Relaxed crystal structures

Fe2Ge (P6/mmm), relaxed in r2SCAN:
{"group": "P6/mmm", "cell": {"a": 5.021, "c": 4.039}, "sites": [["Fe", "3f", 0.5, 0, 0], ["Fe", "1a", 0, 0, 0], ["Ge", "2d", "1/3", "2/3", 0.5]]}

V2Fe5 (P6/mmm), relaxed in r2SCAN:
{"group": "P6/mmm", "cell": {"a": 4.681, "c": 4.643}, "sites": [["Fe", "3f", 0.5, 0, 0], ["Fe", "2e", 0, 0, 0.2536], ["V", "2d", "1/3", "2/3", 0.5]]}

V2Fe5 (P6/mmm), relaxed in PBE:
{"group": "P6/mmm", "cell": {"a": 4.56, "c": 4.525}, "sites": [["Fe", "3f", 0.5, 0, 0], ["Fe", "2e", 0, 0, 0.2582], ["V", "2d", "1/3", "2/3", 0.5]]}

Fe3Zn2Ge (P6/mmm), relaxed in r2SCAN:
{"group": "P6/mmm", "cell": {"a": 4.9, "c": 4.292}, "sites": [["Fe", "3f", 0.5, 0, 0], ["Ge", "1a", 0, 0, 0], ["Zn", "2d", "1/3", "2/3", 0.5]]}

Fe3AlGe2 (P6/mmm), relaxed in r2SCAN:
{"group": "P6/mmm", "cell": {"a": 4.94, "c": 8.332}, "sites": [["Fe", "6i", 0.5, 0, 0.2551], ["Ge", "2e", 0, 0, 0.2348], ["Al", "2c", "1/3", "2/3", 0], ["Ge", "2d", "1/3", "2/3", 0.5]]}

Fe3Be2Ge (P6/mmm), relaxed in r2SCAN:
{"group": "P6/mmm", "cell": {"a": 4.837, "c": 3.766}, "sites": [["Fe", "3f", 0.5, 0, 0], ["Ge", "1a", 0, 0, 0], ["Be", "2d", "1/3", "2/3", 0.5]]}

FeAl (P6/mmm), relaxed in r2SCAN:
{"group": "P6/mmm", "cell": {"a": 4.976, "c": 4.172}, "sites": [["Fe", "3f", 0.5, 0, 0], ["Al", "1a", 0, 0, 0], ["Al", "2d", "1/3", "2/3", 0.5]]}

Fe3Al2Ge (P6/mmm), relaxed in r2SCAN:
{"group": "P6/mmm", "cell": {"a": 4.9, "c": 4.228}, "sites": [["Fe", "3f", 0.5, 0, 0], ["Al", "2d", "1/3", "2/3", 0.5], ["Ge", "1a", 0, 0, 0]]}

Fe3ZnGe2 (P6/mmm), relaxed in r2SCAN:
{"group": "P6/mmm", "cell": {"a": 4.914, "c": 8.4}, "sites": [["Fe", "6i", 0.5, 0, 0.258], ["Ge", "2e", 0, 0, 0.2298], ["Zn", "2c", "1/3", "2/3", 0], ["Ge", "2d", "1/3", "2/3", 0.5]]}

Ti2Fe5 (P6/mmm), relaxed in r2SCAN:
{"group": "P6/mmm", "cell": {"a": 4.736, "c": 4.745}, "sites": [["Fe", "3f", 0.5, 0, 0], ["Fe", "2e", 0, 0, 0.2508], ["Ti", "2d", "1/3", "2/3", 0.5]]}

Ti2Fe5 (P6/mmm), relaxed in PBE:
{"group": "P6/mmm", "cell": {"a": 4.673, "c": 4.712}, "sites": [["Fe", "3f", 0.5, 0, 0], ["Fe", "2e", 0, 0, 0.2537], ["Ti", "2d", "1/3", "2/3", 0.5]]}

Ti2Fe3Zn2 (P6/mmm), relaxed in PBE:
{"group": "P6/mmm", "cell": {"a": 4.82, "c": 4.732}, "sites": [["Fe", "3f", 0.5, 0, 0], ["Zn", "2e", 0, 0, 0.2502], ["Ti", "2d", "1/3", "2/3", 0.5]]}

Ti4Fe3 (P6/mmm), relaxed in PBE:
{"group": "P6/mmm", "cell": {"a": 4.79, "c": 4.939}, "sites": [["Fe", "3f", 0.5, 0, 0], ["Ti", "2e", 0, 0, 0.252], ["Ti", "2d", "1/3", "2/3", 0.5]]}

Ti2Fe3Al2 (P6/mmm), relaxed in PBE:
{"group": "P6/mmm", "cell": {"a": 4.746, "c": 4.892}, "sites": [["Fe", "3f", 0.5, 0, 0], ["Al", "2e", 0, 0, 0.2488], ["Ti", "2d", "1/3", "2/3", 0.5]]}

Ti2Fe4Zn (P6/mmm), relaxed in r2SCAN:
{"group": "P6/mmm", "cell": {"a": 4.814, "c": 9.496}, "sites": [["Fe", "3f", 0.5, 0, 0], ["Fe", "3g", 0.5, 0, 0.5], ["Zn", "2e", 0, 0, 0.1291], ["Fe", "2e", 0, 0, 0.3826], ["Ti", "4h", "1/3", "2/3", 0.254]]}
